Relaxed point defects in In2ZnGeN4 (Pmn21)

Each is one defect in a periodic cell, named by the atoms that it adds and removes. Nearby atoms may have rearranged, and its site needn't be the most stable one. Unless it was free, the lattice is the bulk crystal's, which may come from another functional.

N in place of one In atom (Ge8In15N33Zn8, charge -1, atomic moments summing to 0.7 μB), loosely relaxed in r2SCAN+rVV10:
64
Lattice="6.7227 5.7976 -5.4442 6.7227 -5.7976 -5.4442 -6.7227 5.7976 -5.4442" pbc="T T T"
N 6.723 5.052 -14.301
In 5.038 3.944 -13.598
In 8.377 3.92 -13.587
N 6.593 0.993 -11.708
N 3.391 6.618 -11.59
N 10.205 0.824 -11.542
N 4.893 3.936 -11.451
N 1.755 4.056 -11.455
N 8.503 3.939 -11.441
N 1.724 9.645 -11.439
N 1.674 1.265 -11.13
In 4.758 1.865 -10.931
In 8.409 1.855 -10.912
Zn 6.691 4.827 -10.865
Ge 3.317 4.853 -10.924
In 1.661 7.583 -10.857
Zn 0.017 10.616 -10.865
N 3.345 -0.952 -9.031
N 10.08 -0.914 -9.019
N 3.38 4.934 -9.045
N 6.724 -0.764 -8.87
N -0.038 5.078 -8.88
N -1.529 1.838 -8.758
N 5.107 1.833 -8.782
N 8.293 1.81 -8.758
N 6.739 5.006 -8.843
N 1.56 7.627 -8.684
N -1.623 7.652 -8.707
In 1.666 3.927 -8.316
Zn 3.353 0.902 -8.179
Zn 10.106 0.93 -8.185
Ge 6.697 0.971 -8.198
N 1.621 1.86 -8.168
In -1.658 3.899 -8.171
In 5.024 3.912 -8.193
In 8.388 3.857 -8.157
In 5.063 -1.856 -8.147
In 8.406 -1.907 -8.114
Ge 0.015 0.973 -8.09
Zn 3.392 6.718 -8.125
Ge -0.047 6.779 -8.134
N 6.674 0.963 -6.329
N -0.112 0.853 -6.214
N -3.829 6.536 -6.22
N 3.412 0.696 -6.117
N 1.782 4.094 -6.079
N 4.964 -1.879 -5.999
N -1.835 4.02 -6.011
N 4.946 3.985 -6.019
In 1.685 1.933 -5.732
In 5.292 -3.941 -5.469
Zn 6.739 -0.912 -5.481
Ge 3.377 -1.015 -5.421
In -1.698 1.916 -5.365
In 5.008 1.892 -5.432
Ge -3.474 4.766 -5.441
Zn 0.005 4.923 -5.448
Ge 3.36 4.868 -5.441
N 3.351 -0.974 -3.553
N 1.617 1.893 -3.502
N -1.499 1.836 -3.181
Zn 3.278 0.924 -2.85
Ge 0.157 0.971 -2.82
N 0.467 0.9 -0.882

Zn in place of one N atom (Ge8In16N31Zn9, charge +1), loosely relaxed in r2SCAN+rVV10:
64
Lattice="6.7227 5.7976 -5.4442 6.7227 -5.7976 -5.4442 -6.7227 5.7976 -5.4442" pbc="T T T"
N 6.742 5.003 -14.319
In 8.399 3.962 -13.549
In 5.009 4.083 -13.541
N 3.361 0.74 -11.571
N 10.086 0.792 -11.592
N 1.842 3.884 -11.569
N 3.305 6.547 -11.565
N 1.798 9.788 -11.466
N 4.937 4.016 -11.379
N 8.549 3.978 -11.388
In 5.019 1.907 -10.952
In 8.398 1.872 -10.929
Ge 3.313 4.821 -10.859
In 1.685 7.74 -10.864
In 1.697 1.857 -10.845
Zn 6.74 4.889 -10.844
Zn -0.903 5.129 -9.572
N 10.051 -0.892 -9.061
N 3.354 -0.891 -8.953
N 3.168 4.84 -8.99
N 6.747 -0.717 -8.772
N 5.11 1.882 -8.798
N 8.313 1.912 -8.781
N 6.724 5.021 -8.822
N -1.645 1.636 -8.725
N 1.584 1.795 -8.702
N 1.581 7.721 -8.715
N -1.698 7.855 -8.669
In 8.451 -1.981 -8.321
Ge -0.077 6.93 -8.261
In 5.045 -1.892 -8.222
Ge 0.006 0.913 -8.169
Zn 9.983 0.889 -8.158
Zn 3.382 0.956 -8.15
Ge 6.71 1.097 -8.237
In 1.388 3.9 -8.158
In 4.964 3.943 -8.202
In 8.476 3.971 -8.178
Zn -3.35 6.729 -8.141
Zn 3.289 6.693 -8.15
In -1.59 3.545 -7.817
N 6.712 1.088 -6.369
N -0.022 6.723 -6.373
N 6.728 -4.858 -6.261
N -0.02 0.91 -6.294
Zn 6.952 -0.848 -6.191
N 3.395 0.774 -6.114
N 4.93 4 -6.052
N 1.765 3.973 -5.99
N 5.059 -1.772 -5.93
N -1.798 3.887 -5.757
In 1.681 1.876 -5.5
Ge 3.357 4.853 -5.475
Zn 6.712 4.876 -5.46
In 5.036 -3.914 -5.413
Ge 3.395 -0.946 -5.427
In 5.017 1.974 -5.402
Ge -3.381 4.838 -5.374
Zn 0.004 4.915 -5.412
In -1.713 1.752 -5.329
N 3.635 -0.949 -3.532
N 1.571 1.756 -3.33
N -1.602 1.803 -3.198
Ge -0.001 0.949 -2.672

Zn in place of one N atom (Ge8In16N31Zn9, charge +3), loosely relaxed in r2SCAN+rVV10:
64
Lattice="6.7227 5.7976 -5.4442 6.7227 -5.7976 -5.4442 -6.7227 5.7976 -5.4442" pbc="T T T"
N 6.807 5.147 -14.281
In 5.036 3.887 -13.629
In 8.392 3.799 -13.516
N 6.74 0.93 -11.742
N 3.368 0.786 -11.58
N 3.371 6.582 -11.584
N 4.948 3.979 -11.486
N 1.77 4.085 -11.526
N 8.487 3.96 -11.403
N 1.761 9.781 -11.422
In 1.702 2.035 -11.284
In 5.063 1.905 -10.916
In 8.417 1.865 -10.858
Ge 3.379 4.857 -10.903
Zn 6.708 4.863 -10.861
In 1.679 7.686 -10.909
N 10.118 -0.906 -9.051
N 3.245 -0.786 -8.991
Zn 1.786 0.701 -9.013
N 3.341 4.834 -9.037
N 6.682 -0.704 -8.9
N 0.014 4.985 -8.859
N 6.712 5.084 -8.862
N 5.266 1.928 -8.775
N 1.582 7.611 -8.76
N -1.72 1.912 -8.742
N 8.339 1.883 -8.712
N -1.536 7.622 -8.707
In 8.379 -1.783 -8.251
In 5.052 -1.846 -8.151
Zn 10.01 0.912 -8.153
Ge 6.791 1.011 -8.164
In 1.681 3.794 -8.237
In 5.058 3.97 -8.15
Ge 0.039 6.725 -8.152
Zn 3.319 6.671 -8.166
In -1.705 3.985 -8.123
In 8.374 3.958 -8.148
Ge -0.399 0.945 -7.984
Zn 3.917 0.869 -7.924
N 6.693 -4.847 -6.293
N 6.705 0.945 -6.305
N -0.064 0.969 -6.208
N 3.345 6.552 -6.157
N 3.357 0.776 -6.08
N 1.784 3.925 -6.06
N 4.918 -1.813 -6.006
N -1.804 3.992 -5.961
N 4.957 3.97 -5.997
In 4.991 -3.895 -5.476
Ge -3.383 4.848 -5.458
Ge 3.362 4.827 -5.478
Zn 0.011 4.894 -5.482
Zn 6.706 4.901 -5.477
Ge 3.345 -0.975 -5.404
Zn 6.694 -0.882 -5.444
In -1.767 1.942 -5.355
In 1.683 1.896 -5.393
In 5.065 1.917 -5.391
N 3.339 -0.893 -3.552
N -1.641 1.882 -3.232
N 1.561 1.89 -3.228
Zn 3.381 0.938 -2.753
Ge -0.044 1.004 -2.727

Zn in place of one N atom (Ge8In16N31Zn9, charge +5), loosely relaxed in r2SCAN+rVV10:
64
Lattice="6.7227 5.7976 -5.4442 6.7227 -5.7976 -5.4442 -6.7227 5.7976 -5.4442" pbc="T T T"
N 6.692 4.998 -14.316
In 8.396 3.901 -13.588
In 5.011 3.865 -13.526
N 10.066 0.724 -11.55
In 1.845 1.673 -11.589
N 8.466 3.932 -11.457
N 3.306 6.482 -11.548
N 1.729 3.838 -11.37
N 4.9 3.913 -11.399
N 1.773 9.75 -11.438
In 5.08 1.845 -10.872
In 8.398 1.873 -10.897
Zn 6.706 4.785 -10.869
Ge 3.332 4.759 -10.822
In 1.681 7.699 -10.839
Zn 0.609 3.292 -9.851
N 3.321 -0.906 -9.019
N -0.73 2.215 -8.987
N 3.333 4.861 -8.966
N 10.094 -0.905 -8.908
N 6.698 4.991 -8.89
N -0.005 5.078 -8.907
N 6.662 -0.724 -8.806
N 8.259 1.87 -8.757
N -1.579 7.659 -8.759
N 5.136 1.875 -8.738
N 1.602 7.638 -8.702
In 5.02 -1.926 -8.197
In 8.314 -1.87 -8.23
Ge 6.699 1.025 -8.168
Ge -0.015 6.847 -8.184
Zn 3.393 6.771 -8.156
Zn 3.692 0.743 -8.062
In 5.033 3.92 -8.126
In 8.374 3.922 -8.144
In -1.682 3.982 -8.063
Ge -0.157 0.779 -8.047
Zn 9.685 0.775 -8.02
In 1.713 4.508 -7.741
N -0.008 0.87 -6.26
N 6.704 1.065 -6.314
N 0.03 6.65 -6.33
N -3.166 6.418 -6.242
N 3.345 0.729 -6.128
N 4.895 -1.875 -6.039
N -1.783 3.864 -5.954
N 4.926 3.985 -5.974
N 1.774 3.943 -5.771
Zn 6.414 -0.668 -5.598
In 5.024 -3.958 -5.516
Zn 6.721 4.843 -5.456
Ge 3.313 -1.029 -5.448
In -1.743 1.808 -5.429
In 1.694 1.832 -5.39
In 4.987 1.948 -5.446
Ge -3.363 4.761 -5.432
Zn -0.094 4.877 -5.357
Ge 3.409 4.835 -5.318
N 3.367 -1.016 -3.593
N -1.604 1.822 -3.303
N 1.578 1.8 -3.187
Zn 3.487 0.817 -2.849
Ge -0.073 0.898 -2.773
N -0.038 0.848 -0.905

Zn in place of one N atom (Ge8In16N31Zn9, charge -1), loosely relaxed in r2SCAN+rVV10:
64
Lattice="6.7227 5.7976 -5.4442 6.7227 -5.7976 -5.4442 -6.7227 5.7976 -5.4442" pbc="T T T"
N 6.576 4.93 -14.311
In 8.34 3.995 -13.616
In 4.973 3.84 -13.539
N 6.701 0.967 -11.738
N 10.101 0.784 -11.566
N 1.754 3.984 -11.561
N 3.301 6.568 -11.59
N 8.493 3.955 -11.466
N 4.875 3.918 -11.401
N 1.768 9.753 -11.424
In 1.765 1.858 -11.059
In 4.966 1.847 -10.875
In 8.41 1.886 -10.896
Ge 3.303 4.839 -10.896
Zn 6.678 4.819 -10.852
Zn 0.024 4.879 -10.895
In 1.673 7.688 -10.834
N 3.367 -0.912 -9.03
N 10.092 -0.915 -8.966
N 3.394 5.051 -9.048
N 0.024 5.074 -8.858
N 6.688 -0.72 -8.84
N 5.307 1.893 -8.752
N 6.713 4.998 -8.848
N -1.607 7.609 -8.761
N -1.697 1.836 -8.727
N 8.353 1.856 -8.741
N 1.558 7.693 -8.688
Zn 1.839 1.797 -8.629
In 8.366 -1.907 -8.278
In -1.633 3.907 -8.16
In 4.98 3.943 -8.189
Ge -0.024 6.803 -8.156
In 5.072 -1.906 -8.149
Zn 3.866 0.763 -8.073
Ge -0.159 0.887 -8.138
Zn 10.053 0.919 -8.146
Ge 6.822 0.994 -8.138
In 8.393 3.917 -8.141
Zn 3.363 6.816 -8.138
In 1.765 4.147 -7.999
N 6.716 0.952 -6.277
N -3.293 6.472 -6.309
N 3.368 0.73 -6.151
N -0.129 0.823 -6.226
N 4.948 -1.843 -6.005
N -1.782 3.933 -5.997
N 4.902 3.975 -6.03
N 1.737 4.073 -5.818
In 1.617 1.904 -5.62
Ge -3.36 4.825 -5.477
In 5.082 -3.922 -5.434
Ge 3.353 -1.01 -5.438
In -1.751 1.861 -5.423
In 5.019 1.921 -5.446
Zn -0.065 4.934 -5.418
Ge 3.373 4.869 -5.374
Zn 6.695 4.902 -5.446
N 3.37 -0.989 -3.589
N 1.566 1.812 -3.404
N -1.579 1.864 -3.285
Zn 3.34 0.879 -2.851
Ge -0.003 0.953 -2.78
N 0.005 0.915 -0.923

Zn in place of one N atom (Ge8In16N31Zn9, charge -3), loosely relaxed in r2SCAN+rVV10:
64
Lattice="6.7227 5.7976 -5.4442 6.7227 -5.7976 -5.4442 -6.7227 5.7976 -5.4442" pbc="T T T"
N 6.576 4.925 -14.322
In 8.381 4.094 -13.603
In 4.96 3.898 -13.516
N 6.681 0.996 -11.722
N 10.109 0.796 -11.576
N 1.774 4.007 -11.617
N 3.307 6.59 -11.573
N 4.875 3.927 -11.377
N 8.522 3.965 -11.445
N 1.78 9.744 -11.428
In 1.732 1.9 -10.983
In 8.415 1.893 -10.905
Zn 0.046 4.889 -10.911
Ge 3.297 4.853 -10.889
In 4.93 1.843 -10.838
Zn 6.695 4.815 -10.84
In 1.678 7.698 -10.792
N 3.46 -1.054 -9.061
N 10.085 -0.899 -8.991
N 3.363 5.062 -9.041
N -0.062 5.247 -8.921
N 6.706 -0.734 -8.844
N 8.336 1.841 -8.753
N 6.692 4.948 -8.833
N -1.74 1.783 -8.714
N 5.288 1.85 -8.729
N -1.664 7.689 -8.725
N 1.544 7.763 -8.651
Zn 1.815 1.86 -8.564
In 8.383 -1.946 -8.326
Ge -0.132 0.9 -8.159
In -1.543 3.864 -8.2
In 4.919 3.896 -8.192
In 5.115 -1.933 -8.114
Zn 3.689 0.761 -8.123
Zn 10.017 0.918 -8.134
Ge 6.807 0.983 -8.139
In 8.391 3.889 -8.132
In 1.612 4.181 -8.094
Zn 3.357 6.832 -8.143
Ge -0.065 6.903 -8.141
N 6.742 0.97 -6.277
N -3.332 6.476 -6.282
N -0.127 0.804 -6.232
N 3.456 0.678 -6.074
N 4.984 -1.887 -5.973
N -1.753 3.935 -6.042
N 4.907 3.975 -6.033
N 1.742 4.084 -5.849
In 1.677 1.877 -5.733
Ge -3.333 4.8 -5.483
Zn 6.701 4.888 -5.451
In 5.115 -3.961 -5.41
Ge 3.4 -1.033 -5.385
In -1.721 1.875 -5.429
In 5.034 1.915 -5.427
Zn -0.054 4.933 -5.429
Ge 3.366 4.871 -5.403
N 3.391 -1.039 -3.536
N 1.567 1.774 -3.461
N -1.554 1.837 -3.287
Ge 0.011 0.918 -2.798
Zn 3.337 0.858 -2.838
N 0.031 0.894 -0.937

Zn in place of one N atom (Ge8In16N31Zn9, charge +2, atomic moments summing to 0.7 μB), loosely relaxed in r2SCAN+rVV10:
64
Lattice="6.7227 5.7976 -5.4442 6.7227 -5.7976 -5.4442 -6.7227 5.7976 -5.4442" pbc="T T T"
N 6.808 5.207 -14.267
In 5.067 3.946 -13.619
In 8.378 3.835 -13.541
N 6.75 0.929 -11.742
N 10.078 0.757 -11.589
N 3.344 6.567 -11.573
N 4.927 3.97 -11.474
N 1.758 4.058 -11.54
N 8.481 3.959 -11.42
N 1.766 9.785 -11.417
In 1.75 1.993 -11.225
In 5.056 1.893 -10.928
In 8.425 1.871 -10.861
Ge 3.349 4.839 -10.897
Zn 6.692 4.849 -10.851
In 1.671 7.691 -10.902
N 10.113 -0.91 -9.043
N 3.271 -0.795 -9.001
Zn 1.8 0.744 -9.042
N 3.297 4.811 -9.025
N 6.688 -0.714 -8.894
N -0.001 5.002 -8.865
N 6.701 5.069 -8.851
N 5.268 1.922 -8.781
N 1.584 7.625 -8.751
N -1.73 1.909 -8.717
N 8.339 1.882 -8.712
N -1.521 7.663 -8.713
In 5.051 -1.863 -8.156
In 8.383 -1.812 -8.249
Ge 6.794 1.004 -8.167
In 1.628 3.75 -8.219
In 5.036 3.967 -8.153
Ge 0.036 6.738 -8.154
Zn 3.309 6.659 -8.155
Zn 10.021 0.909 -8.147
In -1.716 3.986 -8.127
In 8.372 3.96 -8.143
Zn 3.921 0.856 -7.934
Ge -0.287 1.079 -7.949
N 6.7 -4.834 -6.312
N 6.7 0.945 -6.307
N -3.292 6.548 -6.239
N 3.36 0.777 -6.088
N -0.098 0.936 -6.137
N 4.915 -1.82 -6.011
N 1.785 3.929 -6.042
N -1.797 3.972 -5.961
N 4.959 3.98 -5.998
In 5.012 -3.901 -5.451
Zn 6.698 -0.893 -5.453
Ge 3.361 4.827 -5.468
Ge -3.368 4.859 -5.473
Zn 0.01 4.889 -5.479
Zn 6.712 4.933 -5.462
Ge 3.341 -0.981 -5.419
In 1.662 1.886 -5.411
In 5.062 1.928 -5.393
In -1.791 1.923 -5.346
N 3.33 -0.897 -3.571
N 1.557 1.877 -3.256
N -1.651 1.865 -3.226
Zn 3.389 0.949 -2.801
Ge -0.043 0.999 -2.731

Zn in place of one N atom (Ge8In16N31Zn9, charge +4, atomic moments summing to 0.6 μB), loosely relaxed in r2SCAN+rVV10:
64
Lattice="6.7227 5.7976 -5.4442 6.7227 -5.7976 -5.4442 -6.7227 5.7976 -5.4442" pbc="T T T"
N 6.724 5.035 -14.31
In 5.05 3.888 -13.552
In 8.399 3.906 -13.591
N 3.302 6.487 -11.56
In 1.829 1.69 -11.52
N 8.476 3.937 -11.453
N 4.885 3.922 -11.42
N 1.775 9.763 -11.444
N 1.674 3.859 -11.344
In 5.077 1.86 -10.873
In 8.391 1.874 -10.89
Zn 6.702 4.811 -10.891
In 1.679 7.705 -10.855
Ge 3.315 4.765 -10.828
Zn 0.497 3.122 -9.756
N 3.328 -0.891 -9.009
N -1.064 2.135 -8.964
N 3.372 4.889 -8.978
N 10.104 -0.914 -8.928
N 0.023 5.02 -8.867
N 6.715 5.019 -8.901
N 6.688 -0.719 -8.827
N -1.532 7.648 -8.75
N 5.145 1.88 -8.733
N 8.272 1.876 -8.743
N 1.603 7.645 -8.718
In 5.034 -1.898 -8.206
In 8.334 -1.856 -8.2
Ge 6.707 1.017 -8.162
In 8.383 3.939 -8.153
Ge 0.029 6.796 -8.167
Zn 3.357 6.753 -8.167
Zn 3.626 0.803 -8.077
Zn 9.764 0.8 -8.059
Ge -0.068 0.869 -8.088
In 5.064 3.932 -8.133
In -1.715 4.001 -8.049
In 1.789 4.199 -7.838
N -0.005 0.897 -6.272
N 6.709 1.026 -6.307
N 0.016 6.673 -6.312
N -3.181 6.433 -6.23
N 3.345 0.746 -6.126
N 3.308 6.507 -6.132
N 4.907 -1.855 -6.048
N 4.93 3.977 -5.978
N -1.783 3.879 -5.938
N 1.775 3.928 -5.791
In 4.96 -3.953 -5.561
Zn 6.516 -0.732 -5.556
Ge 3.329 -1.011 -5.454
In -1.741 1.81 -5.433
In 1.689 1.825 -5.361
In 5.004 1.929 -5.44
Ge -3.361 4.771 -5.419
Zn -0.052 4.885 -5.389
Zn 6.717 4.857 -5.441
Ge 3.393 4.828 -5.343
N 3.361 -0.968 -3.598
N -1.607 1.834 -3.295
N 1.587 1.819 -3.165
Ge -0.064 0.924 -2.762
Zn 3.494 0.858 -2.832
N -0.056 0.865 -0.891

Zn in place of one N atom (Ge8In16N31Zn9, charge -2, atomic moments summing to 0.6 μB), loosely relaxed in r2SCAN+rVV10:
64
Lattice="6.7227 5.7976 -5.4442 6.7227 -5.7976 -5.4442 -6.7227 5.7976 -5.4442" pbc="T T T"
N 6.581 4.926 -14.319
In 8.363 4.039 -13.61
In 4.969 3.87 -13.531
N 6.688 0.981 -11.729
N 10.104 0.79 -11.572
N 1.764 4.003 -11.596
N 3.307 6.583 -11.585
N 8.509 3.959 -11.455
N 4.875 3.921 -11.392
N 1.773 9.747 -11.427
In 1.741 1.89 -11.009
In 4.946 1.845 -10.857
In 8.411 1.889 -10.9
Ge 3.302 4.849 -10.898
Zn 0.035 4.887 -10.906
Zn 6.686 4.816 -10.845
In 1.677 7.693 -10.814
N 3.383 5.064 -9.05
N 3.422 -1.001 -9.043
N 10.091 -0.905 -8.98
N -0.024 5.158 -8.89
N 6.698 -0.728 -8.842
N 6.701 4.972 -8.839
N -1.712 1.81 -8.72
N 8.343 1.846 -8.747
N 5.294 1.869 -8.74
N -1.638 7.647 -8.741
N 1.547 7.723 -8.67
Zn 1.83 1.838 -8.588
In 8.377 -1.927 -8.306
In -1.596 3.887 -8.18
In 4.947 3.917 -8.194
In 5.099 -1.923 -8.128
Zn 3.77 0.753 -8.099
Ge -0.137 0.891 -8.149
Zn 10.037 0.921 -8.143
Ge 6.811 0.988 -8.139
In 8.388 3.899 -8.136
In 1.692 4.175 -8.051
Ge -0.049 6.85 -8.148
Zn 3.365 6.828 -8.142
N 6.729 0.963 -6.277
N -3.322 6.476 -6.285
N -0.127 0.812 -6.228
N 3.419 0.702 -6.101
N 4.966 -1.867 -5.985
N -1.767 3.935 -6.022
N 4.905 3.975 -6.033
N 1.739 4.08 -5.838
In 1.65 1.89 -5.68
Ge -3.348 4.809 -5.476
Zn 6.699 4.894 -5.453
In 5.098 -3.944 -5.422
Ge 3.377 -1.022 -5.409
In -1.733 1.87 -5.425
In 5.027 1.919 -5.436
Zn -0.061 4.933 -5.422
Ge 3.369 4.87 -5.389
N 3.375 -1.013 -3.559
N 1.568 1.793 -3.437
N -1.563 1.851 -3.286
Ge 0.008 0.936 -2.789
Zn 3.332 0.868 -2.836
N 0.019 0.906 -0.93

Zn in place of one Ge atom (Ge7In16N32Zn9, charge -2), relaxed in r2SCAN+rVV10:
64
Lattice="6.7227 5.7976 -5.4442 6.7227 -5.7976 -5.4442 -6.7227 5.7976 -5.4442" pbc="T T T"
N 6.723 4.946 -14.385
In 5.082 3.954 -13.609
In 8.364 3.954 -13.609
N 6.723 0.933 -11.735
N 3.344 6.55 -11.585
N 1.776 3.958 -11.46
N 1.809 9.736 -11.475
N 4.925 3.941 -11.443
N 8.522 3.941 -11.443
In 5.017 1.869 -10.892
In 8.429 1.869 -10.892
Ge 3.353 4.826 -10.885
Zn 6.725 4.89 -10.871
In 1.696 7.681 -10.866
In 1.686 1.87 -10.838
N 3.371 -0.934 -9.018
N 10.075 -0.934 -9.018
N 3.368 4.902 -9.023
N 6.723 -0.751 -8.857
N 0.001 5.052 -8.86
N 6.723 5.028 -8.827
N 5.163 1.84 -8.739
N 8.283 1.841 -8.739
N -1.714 1.898 -8.739
N 1.715 1.898 -8.738
N -1.588 7.636 -8.713
N 1.588 7.636 -8.712
In 5.051 -1.884 -8.165
In 8.395 -1.884 -8.165
Zn 3.362 0.935 -8.178
Zn 10.084 0.935 -8.177
Zn 0 0.983 -8.173
Ge 6.723 0.978 -8.159
In -1.677 3.908 -8.172
In 1.678 3.908 -8.173
In 5.035 3.912 -8.177
In 8.411 3.912 -8.177
Zn 3.373 6.725 -8.169
Ge 0 6.777 -8.159
N 6.724 -4.868 -6.297
N 6.723 0.94 -6.289
N 0 0.895 -6.192
N 3.38 0.753 -6.141
N -3.368 6.542 -6.15
N 3.369 6.541 -6.15
N 4.948 -1.839 -6.016
N 4.916 3.939 -6.031
N -1.773 3.962 -6
N 1.774 3.962 -6.001
In -1.671 1.863 -5.47
In 1.672 1.863 -5.47
Zn 6.723 4.864 -5.457
In 5.038 -3.927 -5.395
Ge 3.371 -0.971 -5.44
Zn 6.723 -0.917 -5.446
In 5.028 1.883 -5.422
Ge -3.354 4.819 -5.439
Ge 3.355 4.819 -5.439
Zn 0 4.876 -5.447
N 3.355 -0.896 -3.578
N -1.58 1.849 -3.281
N 1.581 1.849 -3.282
Zn 3.351 0.928 -2.725
Ge 0.001 0.979 -2.718

Zn in place of one Ge atom (Ge7In16N32Zn9, charge -1, atomic moments summing to 0.8 μB), relaxed in r2SCAN+rVV10:
64
Lattice="6.7227 5.7976 -5.4442 6.7227 -5.7976 -5.4442 -6.7227 5.7976 -5.4442" pbc="T T T"
N 6.724 4.971 -14.397
In 5.067 3.959 -13.609
In 8.38 3.958 -13.61
N 6.723 0.928 -11.734
N 3.343 6.549 -11.583
N 1.776 3.949 -11.451
N 1.803 9.743 -11.469
N 4.933 3.954 -11.448
N 8.514 3.953 -11.448
In 1.693 1.863 -10.858
In 5.025 1.876 -10.891
In 8.422 1.875 -10.891
Ge 3.352 4.824 -10.884
Zn 6.724 4.896 -10.883
In 1.692 7.681 -10.874
N 3.374 -0.931 -9.018
N 10.072 -0.931 -9.017
N 3.357 4.887 -9.018
N 6.723 -0.754 -8.854
N 0 5.041 -8.856
N 6.723 5.037 -8.844
N 5.163 1.846 -8.737
N 8.283 1.846 -8.737
N -1.712 1.871 -8.741
N 1.713 1.869 -8.742
N -1.579 7.647 -8.716
N 1.58 7.646 -8.716
In 5.053 -1.885 -8.16
In 8.393 -1.884 -8.16
Zn 3.383 0.931 -8.175
Zn 10.063 0.932 -8.175
Zn 0 1.005 -8.171
Ge 6.723 0.977 -8.158
In -1.675 3.902 -8.16
In 1.674 3.901 -8.16
In 5.043 3.918 -8.176
In 8.403 3.918 -8.176
Zn 3.365 6.722 -8.168
Ge 0 6.773 -8.155
N 6.723 -4.87 -6.3
N 6.723 0.933 -6.288
N 0.001 0.924 -6.211
N -3.357 6.542 -6.15
N 3.358 6.541 -6.15
N 3.381 0.751 -6.139
N 4.948 -1.848 -6.007
N 4.922 3.945 -6.025
N -1.773 3.956 -5.999
N 1.774 3.955 -5.999
In -1.682 1.863 -5.454
In 1.684 1.863 -5.454
Zn 6.723 4.872 -5.475
In 5.031 -3.935 -5.413
Ge 3.372 -0.974 -5.439
Zn 6.723 -0.92 -5.445
In 5.032 1.884 -5.43
Ge -3.352 4.819 -5.44
Ge 3.353 4.819 -5.439
Zn 0.001 4.875 -5.442
N 3.365 -0.909 -3.574
N -1.587 1.844 -3.276
N 1.587 1.845 -3.275
Zn 3.359 0.926 -2.724
Ge 0 0.981 -2.721

Zn in place of one In atom (Ge8In15N32Zn9, charge -1), loosely relaxed in r2SCAN+rVV10:
64
Lattice="6.7227 5.7976 -5.4442 6.7227 -5.7976 -5.4442 -6.7227 5.7976 -5.4442" pbc="T T T"
N 6.717 5.044 -14.313
In 5.052 3.924 -13.611
In 8.389 3.928 -13.612
N 6.708 0.94 -11.731
N 3.278 0.79 -11.556
N 10.101 0.763 -11.575
N 3.359 6.536 -11.587
N 4.948 3.955 -11.451
N 8.505 3.959 -11.451
N 1.779 9.74 -11.453
N 1.793 3.871 -11.407
Zn 1.691 1.873 -10.881
In 4.971 1.87 -10.895
In 8.417 1.879 -10.891
Zn 0.031 4.846 -10.9
Ge 3.346 4.793 -10.887
Zn 6.719 4.896 -10.895
In 1.696 7.668 -10.885
Zn 0.025 10.733 -10.904
N 3.362 -0.933 -9.019
N 10.07 -0.941 -9.02
N 3.369 4.876 -9.018
N 6.742 -0.761 -8.861
N 0 5.047 -8.866
N 6.728 5.057 -8.86
N 1.576 1.832 -8.822
N -1.584 1.846 -8.733
N 5.147 1.844 -8.731
N 8.304 1.845 -8.731
N -1.581 7.64 -8.727
N 1.58 7.642 -8.722
In 5.056 -1.873 -8.172
Zn 3.328 0.931 -8.209
Zn 10.088 0.907 -8.176
Ge 0.022 0.992 -8.197
Ge 6.724 0.972 -8.166
In -1.67 3.923 -8.165
In 1.673 3.877 -8.227
In 5.06 3.924 -8.167
In 8.394 3.923 -8.166
Zn 3.371 6.709 -8.164
Ge -0.002 6.77 -8.156
In 8.399 -1.907 -8.106
Zn -3.392 6.727 -8.13
N 6.806 -4.814 -6.278
N 0.003 0.939 -6.318
N 6.727 0.916 -6.296
N 3.362 0.759 -6.16
N 4.938 -1.839 -6.012
N -1.796 3.965 -6.005
N 1.786 3.962 -6.048
N 4.95 3.961 -6.005
In 5.088 -3.919 -5.452
In 1.691 1.891 -5.46
Zn 0.007 4.88 -5.452
Ge 3.365 -0.966 -5.444
In -1.692 1.875 -5.446
In 5.034 1.875 -5.445
Ge 3.358 4.822 -5.446
Ge -3.385 4.859 -5.446
N 3.362 -0.916 -3.574
N -1.568 1.844 -3.283
N 1.583 1.849 -3.322
Ge 0.026 0.99 -2.69

Ge in place of one N atom (Ge9In16N31Zn8, charge +1, atomic moments summing to 1.4 μB), loosely relaxed in r2SCAN+rVV10:
64
Lattice="6.7227 5.7976 -5.4442 6.7227 -5.7976 -5.4442 -6.7227 5.7976 -5.4442" pbc="T T T"
N 6.623 4.996 -14.301
In 4.972 3.9 -13.569
In 8.351 3.966 -13.612
N 6.703 0.95 -11.75
N 10.065 0.765 -11.596
N 1.742 4.035 -11.569
N 3.312 6.574 -11.596
N 8.478 3.963 -11.465
N 4.878 3.936 -11.426
N 1.755 9.767 -11.431
In 1.738 1.928 -11.322
In 5.002 1.865 -10.875
In 8.397 1.893 -10.898
Zn 6.68 4.83 -10.868
Ge 3.314 4.851 -10.909
In 1.661 7.693 -10.866
N 3.368 -0.958 -9.028
N 10.074 -0.894 -9.021
N 3.369 4.984 -9.046
N 6.668 -0.715 -8.877
N 6.698 5.016 -8.865
N -0.069 5.125 -8.892
Ge 1.806 1.844 -8.769
N -1.629 7.67 -8.752
N -1.692 1.846 -8.718
N 5.235 1.877 -8.743
N 8.318 1.864 -8.745
N 1.541 7.682 -8.717
In 8.353 -1.839 -8.295
Zn 10.022 0.934 -8.162
Ge 6.778 1.001 -8.157
In -1.684 3.924 -8.166
In 5.001 3.934 -8.183
Ge -0.058 6.849 -8.164
Zn 3.345 6.805 -8.162
In 5.067 -1.91 -8.147
Zn 3.769 0.738 -8.059
Ge -0.207 0.898 -8.081
In 8.368 3.923 -8.143
In 1.659 4.305 -8.044
N 6.705 0.949 -6.298
N -0.099 0.875 -6.215
N -3.307 6.504 -6.249
N 3.366 0.741 -6.107
N 4.925 -1.851 -6.001
N -1.797 3.95 -6.013
N 4.912 3.97 -6.034
N 1.747 3.986 -5.929
Zn 6.701 -0.902 -5.47
In 1.642 1.857 -5.489
Ge -3.374 4.82 -5.462
In 5.026 -3.927 -5.431
Ge 3.336 -1.007 -5.43
In -1.762 1.891 -5.429
In 5.03 1.918 -5.446
Ge 3.37 4.849 -5.427
Zn -0.073 4.919 -5.443
Zn 6.693 4.893 -5.444
N 3.335 -0.964 -3.58
N 1.548 1.84 -3.298
N -1.609 1.853 -3.292
Ge -0.048 0.949 -2.768
Zn 3.366 0.886 -2.825
N -0.039 0.911 -0.899
